Relaxed surfaces of LaIrP (I41md)

Miller indices refer to the conventional cell with roughly a = 4.2 Å, c = 14.3 Å. A slab's termination, or an adsorbate's site, needn't be the most stable one. Unless it was free, the lattice is the bulk crystal's, which may come from another functional.

A (101) slab (4 Ir, 4 La and 4 P atoms), relaxed in RPBE with the first 4 atoms held:
12
Lattice="4.1927 0 0 -2.0963 7.5189 0 0 0 22.6863" pbc="T T F"
Ir 0 4.082 10.189
La 2.096 6.324 10.84
La 2.096 2.273 11.846
P 0 4.647 12.536
La 2.096 3.781 8.061
P 0 5.964 8.638
Ir 2.097 0.774 9.123
P 0 1.818 9.385
Ir -0.002 6.807 13.49
P -0.002 0.348 13.713
Ir 0 2.716 13.938
La 2.096 4.802 14.669

A (101) slab (4 Ir, 4 La and 4 P atoms), relaxed in RPBE with the first 6 atoms held:
12
Lattice="4.1927 0 0 -2.0963 7.5189 0 0 0 22.6863" pbc="T T F"
La 2.096 3.781 6.811
P 0 5.964 7.388
Ir 2.097 0.774 7.873
P 0 1.818 8.135
Ir 0 4.082 8.939
La 2.096 6.324 9.59
La 2.096 2.14 10.57
P 0 4.618 11.237
Ir -0.001 6.76 12.223
P -0.001 0.318 12.453
Ir 0 2.696 12.647
La 2.097 4.749 13.382

A (101) slab (4 Ir, 4 La and 4 P atoms), relaxed in RPBE with the first 6 atoms held:
12
Lattice="4.1927 0 0 -2.0963 7.5189 0 0 0 22.6863" pbc="T T F"
La 2.096 4.802 6.767
Ir 0 2.716 7.498
P -0.002 0.348 7.724
Ir -0.002 6.807 7.946
P 0 4.647 8.901
La 2.096 2.273 9.59
La 2.097 6.458 10.5
Ir 0 4.06 11.216
P 0 1.842 12.064
Ir 2.096 0.791 12.29
P 0 5.979 12.709
La 2.096 3.838 13.331

A (101) slab with C added as an adsorbate (1 C, 8 Ir, 8 La and 8 P atoms), relaxed in RPBE with the first 12 atoms held:
25
Lattice="2.0963 7.5189 0 -8.3854 0 0 0 0 22.6863" pbc="T T F"
La -6.289 3.781 6.811
La -2.096 3.781 6.811
P -4.193 5.964 7.388
P 0 5.964 7.388
Ir -6.289 0.774 7.873
Ir -2.096 0.774 7.873
P -4.192 1.818 8.135
P 0 1.818 8.135
Ir -4.193 4.082 8.939
Ir 0 4.082 8.939
La -6.289 6.324 9.59
La -2.096 6.324 9.59
La -6.278 2.259 10.448
La -2.114 2.181 10.525
P -4.095 4.506 11.313
P -0.018 4.6 11.282
Ir 0.024 6.81 12.146
P -0.143 0.652 12.218
P -4.055 0.52 12.36
Ir -4.443 2.801 12.93
Ir 0.317 2.899 12.861
Ir -6.306 0.74 13.08
La -2.098 4.923 13.368
La -6.132 5.431 13.454
C -6.273 2.678 13.611

A (101) slab with C added as an adsorbate (1 C, 8 Ir, 8 La and 8 P atoms), relaxed in RPBE with the first 12 atoms held:
25
Lattice="2.0963 7.5189 0 -8.3854 0 0 0 0 22.6863" pbc="T T F"
La -6.289 3.781 6.811
La -2.096 3.781 6.811
P -4.193 5.964 7.388
P 0 5.964 7.388
Ir -6.289 0.774 7.873
Ir -2.096 0.774 7.873
P -4.192 1.818 8.135
P 0 1.818 8.135
Ir -4.193 4.082 8.939
Ir 0 4.082 8.939
La -6.289 6.324 9.59
La -2.096 6.324 9.59
La -6.286 2.175 10.503
La -2.097 2.151 10.542
P -4.107 4.544 11.282
P -0.042 4.628 11.28
Ir -4.176 6.752 12.064
Ir -0.001 6.847 12.121
P -0.01 0.63 12.189
P -4.18 0.52 12.393
Ir 0.356 2.892 12.849
Ir -4.544 2.813 12.873
La -2.086 4.999 13.367
C -6.285 3.001 13.536
La -6.246 5.586 13.628

A (101) slab (8 Ir, 8 La and 8 P atoms), relaxed in RPBE with the first 12 atoms held:
24
Lattice="2.0963 7.5189 0 -8.3854 0 0 0 0 22.6863" pbc="T T F"
La -6.289 3.781 6.811
La -2.096 3.781 6.811
P -4.193 5.964 7.388
P 0 5.964 7.388
Ir -6.289 0.774 7.873
Ir -2.096 0.774 7.873
P -4.192 1.818 8.135
P 0 1.818 8.135
Ir -4.193 4.082 8.939
Ir 0 4.082 8.939
La -6.289 6.324 9.59
La -2.096 6.324 9.59
La -6.281 2.271 10.498
La -2.093 2.185 10.605
P -4.119 4.577 11.25
P -0.052 4.658 11.253
Ir 0.011 6.866 12.242
P -0.134 0.437 12.708
Ir -4.296 2.737 12.738
Ir 0.13 2.787 12.686
P -4.027 0.417 12.795
Ir -6.281 0.691 13.001
La -6.259 4.776 13.398
La -2.137 4.843 13.368
